Relaxed point defects in Bi2TiO5 (Cmc21)

Each is one defect in a periodic cell, named by the atoms that it adds and removes. Nearby atoms may have rearranged, and its site needn't be the most stable one. Unless it was free, the lattice is the bulk crystal's, which may come from another functional.

One O vacancy (Bi16O39Ti8, charge +2), loosely relaxed in r2SCAN:
63
Lattice="-7.9694 2.7982 5.562 7.9694 -2.7982 5.562 0 11.193 0" pbc="T T T"
O 0.03 8.82 1.474
O 0.015 3.172 1.551
O 1.494 0.707 2.187
O -1.5 0.796 2.201
O -1.564 6.424 2.158
O 1.473 6.398 2.18
Ti -0.039 7.3 2.539
Ti 0.032 1.665 2.615
Bi 2.54 9.733 2.576
Bi -2.698 4.43 2.841
Bi -2.698 9.982 2.832
Bi 2.699 4.468 2.854
O 4.077 8.817 3.927
O 4.042 2.928 3.998
O -3.959 5.751 4.013
O 3.907 5.839 4.021
O -4.015 8.495 4.038
O -3.943 11.313 4.015
O -4.002 2.93 4.078
O -0.019 8.006 4.247
O 0.071 2.308 4.368
O -1.465 4.808 4.827
O 1.585 10.37 4.818
O 6.488 1.989 4.999
O 1.531 4.774 5.025
O -6.454 7.513 4.988
O 6.431 7.606 4.958
O -1.474 10.433 4.967
O -6.452 13.154 4.956
Ti -0.011 3.891 5.325
Ti 0.052 9.519 5.292
Bi -2.74 6.828 5.521
Bi -2.696 1.148 5.612
Bi 5.238 3.955 5.628
Bi -5.323 9.479 5.574
Bi 5.357 -1.672 5.707
Bi 2.616 1.19 5.736
Bi -5.243 3.948 5.697
Bi 2.661 6.749 5.67
O -3.841 5.409 6.74
O 3.944 -0.149 6.753
O 3.939 2.677 6.835
O 3.935 5.451 6.834
O -4.045 8.216 6.787
O 4.052 8.231 6.815
O -4.027 11.051 6.8
O -4.067 2.609 6.977
O 0.066 8.84 7.024
O -0.171 3.347 7.104
O 1.523 0.973 7.588
O -1.475 0.813 7.673
O -1.468 6.353 7.731
O 1.534 6.444 7.785
Ti -0.043 1.795 8.087
Ti 0.026 7.344 8.093
Bi -2.575 4.592 8.332
Bi 2.703 4.376 8.372
Bi 2.772 9.976 8.442
Bi -2.727 10.091 8.409
O -0.016 7.978 9.82
O -0.019 2.326 9.85
Ti -0.002 3.835 10.936
Ti -0.015 9.484 10.869

One O vacancy (Bi16O39Ti8, charge -2), loosely relaxed in r2SCAN:
63
Lattice="-7.9694 2.7982 5.562 7.9694 -2.7982 5.562 0 11.193 0" pbc="T T T"
O -0.056 3.331 1.543
O -0.029 8.905 1.541
O -1.203 0.699 2.101
O -1.442 6.445 2.073
O 1.517 6.426 2.184
Ti 0.241 1.658 2.426
Ti 0.022 7.352 2.551
Bi 2.227 -0.782 2.847
Bi -2.672 4.381 2.806
Bi 2.673 4.428 2.806
Bi -2.612 10.069 2.86
O -3.802 2.784 3.91
O -3.82 5.85 3.913
O 3.983 2.9 3.99
O 3.942 5.695 4.013
O -3.962 8.561 4.043
O 3.91 0.093 4.061
O -3.931 11.313 4.064
O 0.305 2.39 4.175
O 4.024 8.402 4.16
O -0.074 7.944 4.315
O 6.448 1.971 4.914
O -1.5 4.686 4.879
O 6.532 7.611 4.907
O -1.43 10.468 4.937
O -6.445 13.148 4.937
O 1.503 4.862 4.971
O -6.444 7.546 4.964
O 1.531 10.251 5.232
Ti 0.058 3.841 5.27
Ti -0.051 9.436 5.421
Bi 5.221 -1.582 5.487
Bi 2.663 1.171 5.606
Bi -2.859 1.302 5.63
Bi 5.267 3.931 5.571
Bi -2.726 6.725 5.606
Bi 2.8 6.837 5.557
Bi -5.231 9.585 5.593
Bi -5.594 4.049 5.681
O -3.897 10.971 6.743
O 3.971 -0.113 6.763
O -4.248 2.699 6.799
O 3.986 2.684 6.775
O -4.017 5.461 6.803
O 4.02 5.516 6.807
O -4.048 8.206 6.783
O 4.098 8.338 6.883
O 0.007 3.178 7.008
O -0.221 8.791 7.15
O 1.48 0.775 7.731
O -1.562 0.855 7.838
O -1.485 6.275 7.775
O 1.529 6.484 7.798
Ti -0.004 1.707 8.122
Ti -0.033 7.264 8.174
Bi -2.783 4.374 8.344
Bi 2.797 10.012 8.334
Bi 2.778 4.461 8.364
Bi -2.709 10.068 8.383
O 0.02 2.366 9.845
O -0.04 7.89 9.922
Ti -0.005 3.884 10.919
Ti 0.01 9.471 10.894

One O vacancy (Bi16O39Ti8, charge -4), loosely relaxed in r2SCAN:
63
Lattice="-7.9694 2.7982 5.562 7.9694 -2.7982 5.562 0 11.193 0" pbc="T T T"
O -0.045 3.061 1.271
O 0.084 8.868 1.559
O 1.39 6.306 2.081
O -1.545 6.479 2.122
O -1.477 0.815 2.328
O 1.547 0.941 2.336
Ti -0.023 7.3 2.539
Ti 0.002 1.844 2.713
Bi -2.663 10.03 2.796
Bi 2.809 10.031 2.784
Bi -2.374 4.139 3.004
Bi 2.29 4.099 3.036
O 4.082 0.081 4.026
O 3.923 2.851 4.039
O -3.99 8.51 4.013
O -3.895 11.325 3.981
O -3.954 2.92 4.088
O 3.985 5.767 4.141
O 4.034 8.563 4.075
O -4.143 5.746 4.198
O 0.002 7.892 4.313
O -1.537 4.839 4.925
O 1.487 4.842 4.937
O -1.461 10.364 4.925
O 6.407 2.003 4.95
O -6.49 7.615 4.966
O 1.549 10.277 4.972
O -6.424 13.171 4.963
Ti -0.038 3.746 5.112
O 6.521 7.604 5.068
Ti 0.031 9.431 5.336
Bi -2.511 1.241 5.494
Bi 5.309 -1.598 5.61
Bi 2.705 1.248 5.568
Bi -5.212 4.042 5.613
Bi 5.153 3.981 5.609
Bi -2.808 6.825 5.566
Bi 2.725 6.784 5.594
Bi -5.264 9.541 5.649
O -3.922 2.761 6.825
O 3.798 2.824 6.765
O -3.972 5.474 6.837
O 4.054 8.277 6.806
O -3.917 8.368 6.772
O 4.084 -0.162 6.871
O -0.051 3.356 6.927
O 3.948 5.521 6.859
O -4.139 11.061 6.974
O 0.013 8.862 7.099
O -1.47 0.78 7.568
O 1.566 0.828 7.642
O 1.473 6.431 7.764
O -1.54 6.47 7.788
Ti 0.015 1.743 7.857
Ti -0.014 7.335 8.144
Bi -2.872 9.914 8.324
Bi -2.705 4.43 8.361
Bi 2.742 4.351 8.386
Bi 2.804 10.029 8.353
O -0.019 2.489 9.555
O 0 7.952 9.894
Ti -0.033 3.873 10.775
Ti 0.043 9.484 10.929

One O vacancy (Bi16O39Ti8, charge -3, atomic moments summing to 0.7 μB), loosely relaxed in r2SCAN:
63
Lattice="-7.9694 2.7982 5.562 7.9694 -2.7982 5.562 0 11.193 0" pbc="T T T"
O -0.167 3.167 1.355
O 0.025 8.842 1.548
O 1.371 6.298 2.074
O 1.498 0.918 2.213
O -1.585 6.474 2.208
O -1.528 0.86 2.341
Ti -0.03 7.291 2.556
Ti 0.004 1.852 2.688
Bi -2.646 10.043 2.821
Bi 2.814 10.008 2.782
Bi -2.662 4.397 2.881
Bi 2.312 4.127 3.005
O 4.016 0.164 4.027
O -3.988 8.492 4.016
O -3.889 11.304 4.024
O -3.991 2.926 4.063
O 3.941 2.896 4.061
O -4.004 5.707 4.073
O 4.062 8.613 4.08
O 4.041 5.808 4.154
O 0.06 7.937 4.303
O 6.475 2.078 4.885
O -1.499 4.768 4.884
O 1.51 4.856 4.906
O -1.439 10.395 4.938
O -6.426 7.53 4.986
O 1.56 10.344 4.989
O -6.4 13.145 5.005
Ti -0.004 3.743 5.083
O 6.547 7.669 5.075
Ti 0.053 9.465 5.34
Bi -2.495 1.286 5.445
Bi 2.705 1.209 5.557
Bi -5.261 3.993 5.642
Bi 5.178 4.02 5.586
Bi -2.747 6.823 5.592
Bi 2.747 6.791 5.57
Bi 5.337 -1.598 5.671
Bi -5.224 9.558 5.657
O 3.993 -0.154 6.849
O 3.959 2.713 6.808
O -3.938 2.766 6.839
O -3.975 5.491 6.802
O 3.914 5.472 6.838
O 4.076 8.251 6.813
O -3.848 8.394 6.753
O 0.072 3.195 6.866
O -4.159 11.068 6.994
O 0.05 8.849 7.087
O -1.488 0.802 7.579
O 1.528 0.759 7.732
O -1.53 6.468 7.73
O 1.484 6.408 7.834
Ti 0.01 1.709 7.955
Ti -0.013 7.333 8.141
Bi -2.834 9.969 8.323
Bi 2.701 4.409 8.397
Bi -2.724 4.453 8.356
Bi 2.759 10.019 8.379
O -0.061 2.452 9.651
O -0.063 7.986 9.874
Ti -0.032 3.893 10.813
Ti 0.033 9.493 10.939

One O vacancy (Bi16O39Ti8, charge -1, atomic moments summing to 0.8 μB), loosely relaxed in r2SCAN:
63
Lattice="-7.9694 2.7982 5.562 7.9694 -2.7982 5.562 0 11.193 0" pbc="T T T"
O 0.078 3.262 1.509
O 0.004 8.871 1.537
O -1.296 0.728 2.094
O -1.464 6.424 2.12
O 1.518 6.406 2.186
Ti 0.169 1.642 2.473
Ti 0.019 7.327 2.559
Bi -2.714 4.399 2.824
Bi 2.682 4.425 2.824
Bi -2.647 10.052 2.823
Bi 2.339 10.349 2.816
O 3.892 0.129 4.044
O -3.979 2.902 3.987
O 4.016 2.924 4.021
O 3.947 5.711 4.022
O -3.902 5.806 3.972
O -3.976 8.565 4.03
O -3.917 11.356 4.017
O 3.997 8.459 4.1
O 0.232 2.348 4.208
O -0.04 7.942 4.312
O 6.457 1.963 4.943
O -1.504 4.702 4.896
O -6.45 7.583 4.928
O -1.459 10.437 4.921
O -6.471 13.167 4.926
O 1.498 4.832 4.962
O 6.483 7.599 4.956
O 1.512 10.312 5.132
Ti 0.038 3.841 5.281
Ti -0.04 9.449 5.389
Bi 5.224 -1.603 5.505
Bi -2.779 1.234 5.61
Bi 2.682 1.189 5.63
Bi 5.269 3.963 5.597
Bi -2.726 6.727 5.612
Bi 2.771 6.832 5.556
Bi -5.239 9.571 5.594
Bi -5.433 3.978 5.665
O -3.884 10.971 6.731
O 3.967 -0.117 6.797
O -4.165 2.627 6.779
O 3.999 2.687 6.803
O -3.975 5.424 6.816
O 3.995 5.507 6.802
O -4.05 8.197 6.782
O 4.063 8.311 6.837
O -0.003 3.208 7.026
O -0.16 8.815 7.126
O 1.49 0.799 7.726
O -1.541 0.845 7.81
O -1.486 6.31 7.768
O 1.533 6.487 7.791
Ti -0.002 1.72 8.115
Ti -0.023 7.29 8.158
Bi 2.749 10.018 8.346
Bi -2.715 4.41 8.399
Bi 2.74 4.471 8.367
Bi -2.713 10.064 8.389
O 0.05 2.366 9.846
O -0.045 7.923 9.901
Ti 0.021 3.882 10.903
Ti -0.006 9.477 10.904

One O vacancy (Bi16O39Ti8, charge +1, atomic moments summing to 0.7 μB), loosely relaxed in r2SCAN:
63
Lattice="-7.9694 2.7982 5.562 7.9694 -2.7982 5.562 0 11.193 0" pbc="T T T"
O -0.066 3.239 1.524
O 0.015 8.842 1.517
O 1.497 0.835 2.128
O -1.542 6.439 2.14
O -1.49 0.788 2.206
O 1.475 6.387 2.167
Ti 0.012 1.727 2.575
Ti -0.019 7.317 2.552
Bi -2.695 4.447 2.795
Bi 2.675 4.443 2.84
Bi 2.732 10.058 2.843
Bi -2.71 9.977 2.856
O -4.007 2.943 3.983
O 4.021 2.934 3.99
O -3.95 5.757 3.995
O 3.911 5.783 4.019
O 4.091 8.628 4.041
O -3.961 11.334 4.017
O -4.028 8.514 4.052
O 0.067 2.348 4.331
O -0.041 7.93 4.296
O -1.487 4.819 4.846
O 6.466 2.004 4.945
O -6.451 13.165 4.902
O 1.513 4.796 5.004
O -6.469 7.565 4.982
O 6.478 7.569 4.987
O -1.553 10.349 4.991
O 1.454 10.372 5.017
Ti -0.021 3.908 5.323
Ti -0.04 9.443 5.358
Bi -2.74 6.819 5.524
Bi -2.712 1.155 5.614
Bi -5.258 3.962 5.585
Bi 5.232 3.969 5.615
Bi 2.687 6.765 5.63
Bi -5.301 9.547 5.62
Bi 5.385 -1.706 5.683
Bi 2.639 1.149 5.686
O 3.962 -0.169 6.723
O -3.895 5.443 6.741
O -4.019 2.663 6.79
O 3.956 2.662 6.8
O 3.929 5.455 6.826
O -4.04 8.237 6.814
O 4.059 8.235 6.828
O -3.973 11.063 6.832
O -0.154 3.335 7.091
O -0.043 8.794 7.099
O 1.536 0.953 7.602
O -1.479 0.82 7.71
O -1.49 6.308 7.747
O 1.523 6.434 7.774
Ti -0.015 1.782 8.079
Ti 0 7.286 8.144
Bi -2.646 4.544 8.318
Bi 2.695 4.422 8.386
Bi 2.751 9.983 8.38
Bi -2.716 10.057 8.389
O 0.012 2.357 9.835
O -0.006 7.924 9.875
Ti -0.016 3.872 10.902
Ti 0.026 9.462 10.899

One O vacancy (Bi16O39Ti8, charge +2), loosely relaxed in HSE06:
63
Lattice="-7.9694 2.7982 5.562 7.9694 -2.7982 5.562 0 11.193 0" pbc="T T T"
O -0.015 8.77 1.438
O 0.028 3.118 1.494
O 1.482 0.689 2.204
O -1.479 0.77 2.209
O -1.557 6.393 2.159
O 1.451 6.39 2.172
Ti -0.051 7.288 2.528
Ti 0.039 1.659 2.6
Bi 2.547 9.707 2.592
Bi -2.703 4.432 2.865
Bi 2.688 4.494 2.898
Bi -2.695 9.992 2.871
O 4.119 8.883 3.918
O 4.088 2.988 3.97
O -3.933 5.786 3.996
O 3.868 5.904 4.012
O -4.037 8.514 4.042
O -3.914 11.347 4.011
O -4.025 2.958 4.095
O -0.035 8.033 4.207
O 0.077 2.362 4.317
O -1.45 4.831 4.807
O 1.577 10.356 4.824
O 6.49 1.992 5.015
O 1.516 4.797 5.034
O -6.477 7.545 4.982
O 6.445 7.618 4.957
O -1.459 10.447 4.969
O -6.461 13.142 4.977
Ti -0.015 3.906 5.304
Ti 0.055 9.515 5.276
Bi -2.746 6.822 5.532
Bi -5.337 9.454 5.599
Bi 5.376 -1.673 5.743
Bi -2.685 1.121 5.652
Bi -5.251 3.926 5.739
Bi 5.246 3.926 5.668
Bi 2.66 6.743 5.71
Bi 2.637 1.15 5.767
O -3.8 5.363 6.719
O 3.93 -0.189 6.771
O 3.951 2.644 6.822
O 3.911 5.421 6.83
O -4.085 8.171 6.781
O 4.094 8.2 6.811
O -4.009 11.029 6.812
O -4.101 2.577 6.998
O 0.074 8.801 6.982
O -0.203 3.322 7.055
O 1.501 0.974 7.57
O -1.454 0.796 7.667
O -1.447 6.348 7.722
O 1.531 6.452 7.804
Ti -0.049 1.804 8.058
Ti 0.03 7.346 8.08
Bi -2.553 4.621 8.34
Bi 2.705 4.393 8.394
Bi 2.777 9.992 8.491
Bi -2.723 10.124 8.452
O -0.024 2.381 9.793
O -0.03 8.017 9.781
Ti -0.004 3.841 10.917
Ti -0.018 9.479 10.866

One O vacancy (Bi16O39Ti8, charge +1, atomic moments summing to 0.7 μB), relaxed in HSE06:
63
Lattice="-7.9694 2.7982 5.562 7.9694 -2.7982 5.562 0 11.193 0" pbc="T T T"
O -0.062 3.197 1.48
O 0.011 8.805 1.475
O 1.489 0.828 2.136
O -1.527 6.429 2.134
O -1.471 0.778 2.21
O 1.462 6.381 2.167
Ti -0.019 7.317 2.534
Ti 0.014 1.725 2.564
Bi -2.695 4.46 2.824
Bi 2.668 4.462 2.871
Bi -2.694 9.999 2.887
Bi 2.704 10.079 2.89
O -4.029 2.979 3.978
O 4.055 2.985 3.972
O -3.925 5.8 3.988
O 3.879 5.819 4.016
O 4.117 8.655 4.033
O -3.932 11.368 4.01
O -4.051 8.545 4.053
O 0.067 2.396 4.288
O -0.035 7.967 4.254
O -1.477 4.831 4.839
O 6.477 2.006 4.945
O -6.463 13.173 4.885
O 1.494 4.815 5.008
O -6.489 7.588 4.976
O 6.492 7.576 5.002
O -1.539 10.353 4.979
O 1.439 10.387 5.029
Ti -0.024 3.917 5.308
Ti -0.037 9.447 5.341
Bi -5.252 3.927 5.617
Bi 5.237 3.947 5.648
Bi -2.747 6.801 5.552
Bi 5.382 -1.724 5.709
Bi -2.703 1.133 5.652
Bi 2.638 1.144 5.72
Bi 2.691 6.76 5.659
Bi -5.304 9.522 5.67
O 3.941 -0.193 6.714
O -3.858 5.391 6.728
O -4.062 2.592 6.787
O 3.971 2.638 6.8
O 3.905 5.425 6.821
O -4.074 8.182 6.808
O 4.084 8.208 6.832
O -3.926 10.998 6.818
O -0.177 3.301 7.05
O -0.059 8.76 7.058
O 1.52 0.966 7.589
O -1.462 0.802 7.719
O -1.469 6.291 7.754
O 1.518 6.449 7.784
Ti -0.029 1.789 8.067
Ti -0.001 7.293 8.132
Bi -2.633 4.57 8.346
Bi 2.684 4.44 8.414
Bi 2.773 9.983 8.411
Bi -2.718 10.059 8.423
O 0.015 2.396 9.797
O -0.011 7.96 9.837
Ti -0.015 3.879 10.888
Ti 0.028 9.465 10.885

One O vacancy (Bi16O39Ti8), loosely relaxed in HSE06:
63
Lattice="-7.9694 2.7982 5.562 7.9694 -2.7982 5.562 0 11.193 0" pbc="T T T"
O -0.072 3.255 1.477
O -0.054 8.788 1.473
O 1.489 0.901 2.142
O -1.472 0.793 2.162
O -1.5 6.397 2.151
O 1.479 6.388 2.153
Ti -0.008 1.764 2.539
Ti -0.006 7.308 2.537
Bi -2.696 4.445 2.825
Bi 2.669 4.468 2.849
Bi -2.7 10.018 2.862
Bi 2.781 -0.937 3.057
O -4.026 2.962 3.991
O 4.039 2.992 3.999
O -3.914 5.79 3.993
O 3.888 5.811 3.997
O -4.051 8.561 4.021
O 4.129 8.628 4.022
O -3.926 11.375 3.993
O 0.003 2.402 4.267
O -0.025 7.94 4.265
O 6.475 2.012 4.917
O -1.497 4.8 4.931
O -6.491 7.58 4.931
O -1.512 10.361 4.929
O -6.444 13.153 4.933
O 1.475 4.816 4.961
O 6.528 7.608 4.98
O 1.437 10.378 5.112
Ti -0.012 3.895 5.331
Ti -0.046 9.432 5.338
Bi -2.708 1.149 5.621
Bi 2.727 1.113 5.585
Bi -5.251 3.908 5.618
Bi 5.265 3.949 5.641
Bi -2.723 6.749 5.591
Bi 2.705 6.75 5.624
Bi -5.267 9.552 5.644
Bi 5.367 -1.705 5.679
O 3.96 -0.193 6.759
O -4.015 2.622 6.793
O 4.049 2.597 6.771
O -3.901 5.403 6.765
O 3.898 5.404 6.793
O -4.072 8.182 6.788
O 4.085 8.188 6.783
O -3.865 10.948 6.751
O -0.048 3.246 7.059
O -0.117 8.74 7.051
O -1.449 0.781 7.703
O 1.535 0.856 7.756
O -1.491 6.28 7.768
O 1.495 6.421 7.758
Ti 0.017 1.728 8.096
Ti -0.022 7.27 8.128
Bi 2.676 4.444 8.413
Bi -2.697 4.505 8.372
Bi -2.69 10.072 8.394
Bi 2.716 10.056 8.383
O -0.016 2.375 9.825
O -0.015 7.964 9.827
Ti -0.016 3.885 10.868
Ti 0.029 9.461 10.893

P in place of one Ti atom (Bi16O40PTi7, charge +1), loosely relaxed in r2SCAN:
64
Lattice="-7.9694 2.7982 5.562 7.9694 -2.7982 5.562 0 11.193 0" pbc="T T T"
O 0.016 3.066 1.544
O -0.016 8.844 1.509
O -1.296 1.024 2.232
O 1.288 1.004 2.244
O -1.507 6.412 2.17
O 1.507 6.416 2.167
P 0.001 1.789 2.477
Ti -0.004 7.324 2.553
Bi -2.726 4.426 2.8
Bi 2.738 4.43 2.827
Bi -2.713 9.997 2.895
Bi 2.702 9.986 2.862
O 0 2.388 3.93
O 3.936 0.142 4.039
O 4.049 2.946 4.016
O -4.047 2.968 4.022
O -3.947 5.738 4.038
O 3.947 5.758 4.042
O -4.014 8.558 4.013
O 4.012 8.573 4.023
O -3.932 11.361 4.045
O -0.014 7.971 4.291
O -1.474 4.77 4.924
O 1.497 4.781 4.941
O 6.455 7.602 4.939
O -6.477 13.189 4.941
O 6.486 1.961 5.019
O -6.457 7.562 5.005
O -1.529 10.394 5.02
O 1.512 10.362 4.993
Ti 0.012 3.829 5.188
Ti -0.012 9.477 5.358
Bi 5.256 -1.601 5.577
Bi -2.724 1.17 5.645
Bi 2.683 1.151 5.616
Bi -5.261 3.995 5.56
Bi 5.28 3.959 5.62
Bi -2.677 6.753 5.615
Bi 2.722 6.767 5.643
Bi -5.282 9.558 5.642
O 3.938 -0.149 6.81
O -4.104 2.672 6.833
O 4.001 2.659 6.807
O -3.919 5.426 6.795
O 3.968 5.452 6.837
O -4 8.246 6.801
O 4.1 8.251 6.82
O -3.988 11.072 6.85
O 0 3.076 6.868
O -0.015 8.824 7.09
O 1.492 0.761 7.735
O -1.495 6.386 7.734
O -1.533 0.8 7.757
O 1.526 6.412 7.759
Ti -0.005 1.688 8.075
Ti 0.004 7.302 8.13
Bi -2.7 4.423 8.383
Bi 2.712 4.422 8.388
Bi -2.697 10.018 8.392
Bi 2.687 10.017 8.394
O 0.021 2.426 9.78
O -0.007 7.946 9.867
Ti 0.015 3.852 10.924
Ti -0.012 9.484 10.892

P in place of one Ti atom (Bi16O40PTi7, charge -1), loosely relaxed in r2SCAN:
64
Lattice="-7.9694 2.7982 5.562 7.9694 -2.7982 5.562 0 11.193 0" pbc="T T T"
O 0.029 2.971 1.324
O -0.036 8.842 1.493
O -1.315 0.928 1.999
O 1.262 0.854 1.98
O -1.473 6.384 2.169
O 1.512 6.437 2.191
P 0.001 1.734 2.435
Ti 0.001 7.329 2.554
Bi -2.71 4.38 2.817
Bi 2.717 4.397 2.83
Bi -2.721 10.017 2.802
Bi 2.707 10.006 2.795
O 3.899 0.168 3.957
O -4.055 2.962 3.971
O 4.042 2.972 4.012
O -3.918 5.738 3.998
O 3.961 5.753 3.993
O -3.998 8.583 4.005
O 4.006 8.569 3.961
O -3.936 11.369 3.954
O -0.025 7.958 4.302
O 6.447 1.89 4.922
O -6.437 7.508 4.903
O 6.451 7.593 4.902
O -6.462 13.155 4.906
O -1.517 10.402 4.984
O 1.514 10.357 4.972
O -1.548 4.673 5.131
O 1.56 4.701 5.105
Ti -0.013 9.488 5.342
Bi 5.328 -1.599 5.546
Bi -2.673 1.198 5.583
Bi 2.651 1.169 5.602
Bi 5.308 3.909 5.61
Bi -5.356 3.965 5.554
Bi -2.703 6.694 5.619
Bi 2.737 6.72 5.596
Bi -5.268 9.542 5.598
O -0.01 2.125 5.813
Ti 0.014 3.957 5.759
O 4.104 8.262 6.748
O 3.977 -0.143 6.777
O 4.052 2.619 6.795
O -4.11 2.663 6.761
O -4.025 5.471 6.821
O 4.027 5.479 6.809
O -4.038 8.235 6.796
O -3.976 11.056 6.762
O -0.019 8.87 7.09
O 0.04 3.853 7.595
O -1.581 0.924 7.711
O 1.539 0.878 7.703
O -1.509 6.448 7.737
Ti -0.004 1.841 7.78
O 1.551 6.483 7.76
Ti 0.005 7.337 8.122
Bi 2.711 10.038 8.331
Bi -2.712 10.063 8.34
Bi -2.709 4.418 8.371
Bi 2.698 4.441 8.389
O 0.012 2.276 9.687
O -0.02 7.953 9.868
Ti 0.012 3.739 10.743
Ti -0.015 9.498 10.881

P in place of one Ti atom (Bi16O40PTi7, atomic moments summing to 0.6 μB), loosely relaxed in r2SCAN:
64
Lattice="-7.9694 2.7982 5.562 7.9694 -2.7982 5.562 0 11.193 0" pbc="T T T"
O 0.025 3.035 1.433
O -0.025 8.847 1.493
O 1.293 0.94 2.138
O -1.325 0.997 2.15
O -1.494 6.398 2.177
O 1.509 6.428 2.181
P 0.001 1.739 2.337
Ti -0.001 7.33 2.547
Bi -2.704 4.415 2.807
Bi 2.737 4.406 2.832
Bi -2.778 9.965 2.811
Bi 2.751 9.974 2.783
O 3.953 0.109 3.988
O -4.045 2.958 3.962
O 4.048 2.961 4.002
O -3.949 5.704 4.023
O 3.972 5.754 3.999
O -4.018 8.559 4.004
O 4.009 8.554 3.962
O -3.963 11.348 3.967
O -0.018 7.946 4.296
O 6.467 1.902 4.935
O -6.452 7.512 4.911
O 6.449 7.594 4.913
O -6.468 13.17 4.929
O -1.536 10.376 4.99
O 1.508 10.356 4.954
O -1.532 4.682 5.07
O 1.569 4.687 5.077
Ti -0.012 9.479 5.332
Bi 5.23 -1.583 5.496
Bi -5.256 3.99 5.488
Bi -2.663 1.168 5.591
Bi 2.646 1.155 5.599
Bi 5.293 3.924 5.607
Bi -2.683 6.708 5.613
Bi 2.71 6.717 5.603
Bi -5.271 9.548 5.617
O -0.014 2.132 5.747
Ti 0.014 3.968 5.737
O 3.947 -0.162 6.777
O 4.037 2.627 6.792
O -4.086 2.678 6.767
O -3.987 5.459 6.798
O 4.008 5.475 6.816
O -4.016 8.241 6.797
O 4.071 8.264 6.759
O -3.978 11.06 6.799
O -0.005 8.855 7.081
O 0.028 3.853 7.57
O -1.567 0.923 7.7
O 1.538 0.904 7.688
O -1.512 6.443 7.713
O 1.548 6.456 7.741
Ti -0.004 1.858 7.764
Ti 0.007 7.323 8.111
Bi -2.685 10.03 8.347
Bi 2.695 10.013 8.343
Bi -2.699 4.416 8.364
Bi 2.677 4.428 8.376
O 0.008 2.313 9.685
O -0.014 7.944 9.852
Ti 0.011 3.758 10.753
Ti -0.015 9.489 10.872

P in place of one Ti atom (Bi16O40PTi7, charge +1), relaxed in HSE06:
64
Lattice="-7.9694 2.7982 5.562 7.9694 -2.7982 5.562 0 11.193 0" pbc="T T T"
O 0.016 3.049 1.493
O -0.018 8.809 1.471
O -1.28 1.027 2.227
O 1.28 1.01 2.242
O -1.49 6.398 2.169
O 1.495 6.413 2.165
P 0.005 1.803 2.444
Ti -0.004 7.323 2.539
Bi -2.732 4.441 2.828
Bi 2.74 4.445 2.855
Bi -2.718 10.012 2.928
Bi 2.708 10.002 2.899
O 0.002 2.425 3.877
O 3.918 0.169 4.041
O -4.074 2.999 4.023
O 4.073 2.98 4.013
O -3.924 5.77 4.038
O 3.921 5.787 4.042
O -4.032 8.587 4.014
O 4.035 8.602 4.027
O -3.909 11.391 4.044
O -0.013 8.006 4.252
O -1.462 4.768 4.921
O 1.476 4.784 4.936
O 6.463 7.602 4.94
O -6.495 13.198 4.941
O 6.499 1.972 5.019
O -6.472 7.58 5.004
O -1.522 10.39 5.027
O 1.496 10.371 4.996
Ti 0.008 3.825 5.165
Ti -0.011 9.476 5.345
Bi 5.254 -1.626 5.616
Bi 2.682 1.131 5.643
Bi -5.259 3.968 5.598
Bi -2.673 6.734 5.647
Bi -2.722 1.146 5.674
Bi 5.282 3.942 5.652
Bi 2.72 6.744 5.675
Bi -5.283 9.542 5.677
O 3.914 -0.181 6.811
O -4.121 2.638 6.835
O 4.022 2.632 6.807
O -0.001 3.041 6.816
O -3.893 5.394 6.794
O 3.942 5.417 6.836
O -4.019 8.216 6.802
O 4.113 8.218 6.823
O -3.965 11.042 6.853
O -0.013 8.785 7.05
O 1.48 0.761 7.735
O -1.476 6.37 7.733
O -1.512 0.79 7.757
O 1.511 6.4 7.759
Ti -0.004 1.696 8.053
Ti 0.005 7.299 8.117
Bi -2.703 4.437 8.414
Bi 2.713 4.44 8.421
Bi -2.696 10.035 8.425
Bi 2.683 10.034 8.428
O 0.024 2.473 9.727
O -0.007 7.983 9.827
Ti 0.015 3.86 10.898
Ti -0.014 9.485 10.88

P in place of one Ti atom (Bi16O40PTi7, charge -1), loosely relaxed in HSE06:
64
Lattice="-7.9694 2.7982 5.562 7.9694 -2.7982 5.562 0 11.193 0" pbc="T T T"
O 0.024 2.946 1.286
O -0.032 8.807 1.453
O -1.304 0.921 1.987
O 1.25 0.858 1.976
O -1.454 6.375 2.173
O 1.501 6.43 2.192
P -0.003 1.738 2.408
Ti 0.004 7.329 2.539
Bi -2.729 10.025 2.829
Bi 2.707 10.021 2.827
Bi -2.707 4.399 2.862
Bi 2.72 4.411 2.866
O 4.03 8.602 3.949
O -3.913 11.404 3.939
O 3.875 0.202 3.951
O -4.081 2.994 3.968
O 4.071 3.003 4.016
O -3.894 5.773 4.005
O 3.941 5.785 3.991
O -4.025 8.612 4.002
O -0.019 7.995 4.261
O 6.465 1.9 4.925
O -6.456 7.513 4.901
O 6.462 7.594 4.897
O -6.481 13.172 4.904
O -1.513 10.399 4.982
O 1.498 10.368 4.973
O -1.533 4.685 5.116
O 1.551 4.707 5.089
Ti -0.015 9.49 5.326
Bi 5.325 -1.62 5.583
Bi 2.648 1.15 5.63
Bi -2.671 1.177 5.603
Bi -5.359 3.947 5.59
Bi 2.732 6.694 5.623
Bi -5.267 9.52 5.637
Ti 0.016 3.946 5.744
Bi 5.312 3.89 5.65
Bi -2.692 6.673 5.655
O -0.009 2.128 5.792
O 4.124 8.228 6.745
O 3.947 -0.176 6.778
O -4.132 2.63 6.761
O 4.074 2.592 6.806
O -3.995 5.441 6.827
O 4.004 5.445 6.808
O -4.059 8.203 6.798
O -3.951 11.024 6.755
O -0.019 8.831 7.049
O 0.041 3.85 7.566
O -1.56 0.924 7.689
O 1.516 0.889 7.689
O -1.491 6.438 7.74
Ti -0.006 1.864 7.762
O 1.539 6.471 7.759
Ti 0.009 7.332 8.107
Bi -2.707 4.433 8.404
Bi 2.696 4.454 8.421
Bi -2.708 10.082 8.365
Bi 2.705 10.057 8.359
O 0.005 2.31 9.652
O -0.013 7.984 9.828
Ti 0.009 3.739 10.731
Ti -0.015 9.496 10.865
